Relaxed structures: Pm-3m TiRu(110) on R-3m RbDyO2(10-14)

6 cells of TiRu(110) on 3 of RbDyO2(10-14), with [1-10] along [3-2-1-1]; the film is strained by +3.0% and −3.5% in the plane and +1.0% along its normal. The learned potential PET-MAD placed the film on the substrate, for up to three pairs of terminations. DFT then relaxed up to 6 Å on each side of the interface, with the rest of the substrate held and the rest of the film rigid, and the same atoms of each slab alone.

The interface (24 Dy, 48 O, 24 Rb, 36 Ru and 36 Ti atoms), relaxed in r2SCAN+rVV10:
168
Lattice="3.4664 7.6131 0 -6.9329 7.6131 0 0 0 46.08" pbc="T T F"
Rb -1.725 4.134 6.896
Rb 1.741 4.134 6.896
Rb -1.725 11.747 6.896
O -3.47 6.509 7.184
O -0.004 6.509 7.184
O -3.47 14.122 7.184
Dy -5.202 7.896 7.445
Dy -1.736 7.896 7.445
Dy 1.731 7.896 7.445
O -0.003 1.851 7.552
O -3.469 9.465 7.552
O -0.003 9.465 7.552
O -5.201 8.079 9.62
O -1.735 8.079 9.62
O 1.732 8.079 9.62
Dy -0.001 2.004 9.828
Rb -3.463 5.701 9.833
Rb 0.003 5.701 9.833
Dy -3.468 9.617 9.828
Dy -0.001 9.617 9.828
Rb -3.463 13.315 9.833
O -1.735 3.46 10.113
O -5.201 11.073 10.113
O -1.735 11.073 10.113
O 0 2.028 12.166
O -3.466 9.642 12.166
O 0 9.642 12.166
Dy -1.733 3.528 12.415
Rb -5.2 7.335 12.415
Rb -1.733 7.335 12.415
Rb 1.733 7.335 12.415
Dy -5.2 11.141 12.415
Dy -1.733 11.141 12.415
O -3.466 5.027 12.665
O 0 5.027 12.665
O -3.466 12.64 12.665
O -1.733 3.607 14.719
O -5.2 11.22 14.719
O -1.733 11.22 14.719
Rb 0 1.3 14.969
Dy -3.466 5.106 14.969
Dy 0 5.106 14.969
Rb -3.466 8.913 14.969
Rb 0 8.913 14.969
Dy -3.466 12.719 14.969
O -5.2 6.606 15.219
O -1.733 6.606 15.219
O 1.733 6.606 15.219
O -3.466 5.185 17.273
O 0 5.185 17.273
O -3.466 12.798 17.273
Rb -1.733 2.878 17.523
Dy -5.2 6.685 17.523
Dy -1.733 6.685 17.523
Dy 1.733 6.685 17.523
Rb -5.2 10.491 17.523
Rb -1.733 10.491 17.523
O 0 0.571 17.772
O -3.466 8.184 17.772
O 0 8.184 17.772
O -5.2 6.764 19.827
O -1.733 6.763 19.827
O 1.733 6.763 19.827
Dy 0 0.65 20.076
Rb -3.466 4.456 20.076
Rb 0 4.456 20.076
Dy -3.466 8.263 20.076
Dy 0 8.263 20.076
Rb -3.466 12.069 20.076
O -1.733 2.149 20.326
O -5.2 9.762 20.326
O -1.733 9.762 20.326
O 0.012 0.735 22.369
O -0.033 8.348 22.372
O -3.443 8.393 22.362
Dy -1.761 2.225 22.619
Rb 1.724 6.093 22.619
Dy -5.191 9.852 22.598
Dy -1.719 9.886 22.634
Rb -1.733 6.022 22.744
Rb -5.123 6.075 22.77
O -0.007 3.721 23.012
O 0.018 11.363 22.955
O -3.488 11.458 23.002
O -1.81 2.119 24.816
O -5.093 9.828 24.795
O -1.781 10.001 24.884
Dy -0.048 3.357 25.289
Rb 0.031 7.483 25.311
Rb -6.843 7.559 25.266
Rb -3.272 7.76 25.257
Dy -3.522 11.256 25.283
Dy 0.023 11.217 25.375
O -4.76 5.475 25.747
O -1.523 4.943 25.869
O 1.554 4.592 26.359
Ti -4.446 5.875 27.606
Ti -1.492 4.897 27.789
Ti 1.589 3.605 28.067
Ru -0.683 2.341 28.334
Ru 1.151 6.17 28.28
Ru -4.763 8.673 28.326
Ti 0.478 8.674 28.317
Ti -2.42 9.883 28.263
Ru -1.902 7.396 28.367
Ti 3.35 7.421 28.391
Ru -0.142 11.151 28.366
Ru -3.027 12.43 28.413
Ti -0.475 6.695 30.307
Ti -3.36 7.955 30.323
Ti 0.758 1.726 30.372
Ti -2.133 3.012 30.371
Ru 0.162 4.229 30.401
Ru -2.763 5.476 30.435
Ti 2.42 5.451 30.395
Ru 1.854 8.027 30.448
Ru -3.883 10.541 30.447
Ti -1.576 11.878 30.374
Ru -5.659 6.771 30.462
Ru -1.003 9.281 30.454
Ru -0.723 2.324 32.592
Ti 1.581 3.587 32.587
Ti -1.307 4.867 32.568
Ti -4.182 6.124 32.578
Ru 1.006 6.12 32.597
Ru -1.882 7.386 32.599
Ti 3.326 7.394 32.574
Ru -4.768 8.662 32.604
Ti 0.423 8.657 32.562
Ti -2.461 9.92 32.56
Ru -0.147 11.197 32.608
Ru -3.038 12.466 32.603
Ti 0.717 1.683 34.773
Ti -2.172 2.952 34.773
Ru 0.142 4.22 34.754
Ru -2.747 5.489 34.754
Ti 2.45 5.49 34.773
Ru -5.635 6.758 34.754
Ti -0.438 6.759 34.773
Ti -3.327 8.028 34.773
Ru 1.875 8.027 34.754
Ru -1.013 9.295 34.754
Ru -3.902 10.564 34.754
Ti -1.594 11.834 34.773
Ru -0.724 2.317 36.941
Ru 1.009 6.124 36.941
Ru -1.88 7.393 36.941
Ru -4.769 8.661 36.941
Ru -0.147 11.199 36.941
Ru -3.035 12.468 36.941
Ti 1.589 3.584 37.007
Ti -1.3 4.853 37.007
Ti -4.188 6.122 37.007
Ti 3.322 7.391 37.007
Ti 0.434 8.66 37.007
Ti -2.455 9.929 37.007
Ru 0.15 4.218 39.013
Ru -2.739 5.486 39.013
Ru -5.627 6.755 39.013
Ru 1.883 8.024 39.013
Ru -1.005 9.293 39.013
Ru -3.894 10.562 39.013
Ti 0.726 1.685 39.17
Ti -2.163 2.954 39.17
Ti 2.459 5.492 39.17
Ti -0.43 6.761 39.17
Ti -3.318 8.03 39.17
Ti -1.585 11.836 39.17

The strained slab of Pm-3m TiRu(110) alone (36 Ru and 36 Ti atoms), relaxed in r2SCAN+rVV10:
72
Lattice="3.4664 7.6131 0 -6.9329 7.6131 0 0 0 24" pbc="T T F"
Ti 1.59 3.626 6.485
Ti -1.299 4.895 6.485
Ti -4.188 6.163 6.485
Ti 3.323 7.432 6.485
Ti 0.434 8.701 6.485
Ti -2.454 9.97 6.485
Ru -0.721 2.356 6.689
Ru 1.013 6.163 6.689
Ru -1.876 7.432 6.689
Ru -4.765 8.701 6.689
Ru -0.143 11.238 6.689
Ru -3.032 12.507 6.689
Ti 0.723 1.723 8.689
Ti -2.166 2.991 8.689
Ru 0.145 4.26 8.748
Ru -2.744 5.529 8.748
Ti 2.456 5.529 8.689
Ru -5.633 6.798 8.748
Ti -0.433 6.798 8.689
Ti -3.322 8.067 8.689
Ru 1.878 8.067 8.748
Ru -1.011 9.336 8.748
Ru -3.899 10.604 8.748
Ti -1.588 11.873 8.689
Ru -0.722 2.357 10.919
Ti 1.589 3.626 10.898
Ti -1.299 4.894 10.898
Ti -4.188 6.163 10.898
Ru 1.012 6.163 10.919
Ru -1.877 7.432 10.919
Ti 3.323 7.432 10.898
Ru -4.766 8.701 10.919
Ti 0.434 8.701 10.898
Ti -2.455 9.97 10.898
Ru -0.144 11.239 10.919
Ru -3.033 12.508 10.919
Ti 0.721 1.723 13.094
Ti -2.168 2.992 13.094
Ru 0.146 4.26 13.076
Ru -2.743 5.528 13.076
Ti 2.454 5.53 13.094
Ru -5.631 6.797 13.076
Ti -0.435 6.798 13.094
Ti -3.324 8.067 13.094
Ru 1.879 8.066 13.076
Ru -1.01 9.335 13.076
Ru -3.898 10.604 13.076
Ti -1.59 11.874 13.094
Ru -0.721 2.357 15.262
Ti 1.593 3.624 15.328
Ti -1.296 4.893 15.328
Ti -4.184 6.162 15.328
Ru 1.013 6.163 15.262
Ru -1.876 7.432 15.262
Ti 3.326 7.431 15.328
Ru -4.765 8.701 15.262
Ti 0.437 8.7 15.328
Ti -2.451 9.968 15.328
Ru -0.143 11.239 15.262
Ru -3.032 12.508 15.262
Ru 0.154 4.257 17.335
Ru -2.735 5.526 17.335
Ru -5.624 6.795 17.335
Ru 1.887 8.064 17.335
Ru -1.002 9.333 17.335
Ru -3.89 10.601 17.335
Ti 0.729 1.725 17.492
Ti -2.159 2.994 17.492
Ti 2.463 5.532 17.492
Ti -0.426 6.8 17.492
Ti -3.315 8.069 17.492
Ti -1.581 11.876 17.492
